Relaxed crystal structures

BaIrO2 (Cmcm), relaxed in r2SCAN:
{"group": "Cmcm", "cell": {"a": 5.687, "b": 9.411, "c": 5.165}, "sites": [["Ba", "4c", 0, 0.3473, 0.25], ["Ir", "4a", 0, 0, 0], ["O", "8g", 0.2291, 0.0921, 0.25]]}

Ba2LaCu2CoO7 (Pmmm), relaxed in r2SCAN:
{"group": "Pmmm", "cell": {"a": 3.915, "b": 3.911, "c": 11.803}, "sites": [["Ba", "2q", 0, 0, 0.316], ["La", "1a", 0, 0, 0], ["Cu", "2t", 0.5, 0.5, 0.1474], ["Co", "1h", 0.5, 0.5, 0.5], ["O", "1d", 0.5, 0, 0.5], ["O", "2r", 0, 0.5, 0.1356], ["O", "2s", 0.5, 0, 0.1339], ["O", "2t", 0.5, 0.5, 0.3506]]}

Ba2LaCu2CoO7 (Ima2), relaxed in r2SCAN:
{"group": "Ima2", "cell": {"a": 24, "b": 5.617, "c": 5.57}, "sites": [["La", "4a", 0, 0, 0], ["Ba", "8c", 0.1537, 0.0004, -0.0015], ["Cu", "8c", 0.0712, 0.5008, 0.9994], ["Co", "4b", 0.25, 0.4454, 0.0216], ["O", "4b", 0.25, 0.3375, 0.3393], ["O", "8c", 0.0666, 0.2499, 0.2494], ["O", "8c", 0.0649, 0.7514, 0.7506], ["O", "8c", 0.179, 0.5414, 0.9877]]}

Ba3Ti3O8 (P4/mmm), relaxed in r2SCAN:
{"group": "P4/mmm", "cell": {"a": 3.977, "c": 12.271}, "sites": [["Ba", "1a", 0, 0, 0], ["Ba", "2g", 0, 0, 0.3369], ["Ti", "1d", 0.5, 0.5, 0.5], ["Ti", "2h", 0.5, 0.5, 0.1787], ["O", "4i", 0, 0.5, 0.16], ["O", "2h", 0.5, 0.5, 0.3312], ["O", "2e", 0, 0.5, 0.5]]}

Ba3Sc2TiO8 (P4/mmm), no spin, relaxed in r2SCAN:
{"group": "P4/mmm", "cell": {"a": 4.084, "c": 12.274}, "sites": [["Ba", "1a", 0, 0, 0], ["Ba", "2g", 0, 0, 0.335], ["Ti", "1d", 0.5, 0.5, 0.5], ["Sc", "2h", 0.5, 0.5, 0.1795], ["O", "4i", 0, 0.5, 0.1494], ["O", "2h", 0.5, 0.5, 0.3421], ["O", "2e", 0, 0.5, 0.5]]}

Ba3Sc2TiO8 (C2/m), no spin, relaxed in r2SCAN:
{"group": "C2/m", "cell": {"a": 10.113, "b": 5.784, "c": 7.061, "beta": 90.01}, "sites": [["Ba", "2a", 0, 0, 0], ["Ba", "4i", 0.3326, 0, 0.6623], ["Ti", "2c", 0, 0, 0.5], ["Sc", "4i", 0.3163, 0, 0.1872], ["O", "4e", 0.25, 0.25, 0], ["O", "4i", 0.1679, 0, 0.3622], ["O", "8j", 0.0666, 0.2464, 0.6768]]}

BaNdMn2O5 (P4/mmm), relaxed in r2SCAN:
{"group": "P4/mmm", "cell": {"a": 3.97, "c": 7.62}, "sites": [["Ba", "1a", 0, 0, 0], ["Nd", "1b", 0, 0, 0.5], ["Mn", "2h", 0.5, 0.5, 0.262], ["O", "1c", 0.5, 0.5, 0], ["O", "4i", 0, 0.5, 0.3023]]}
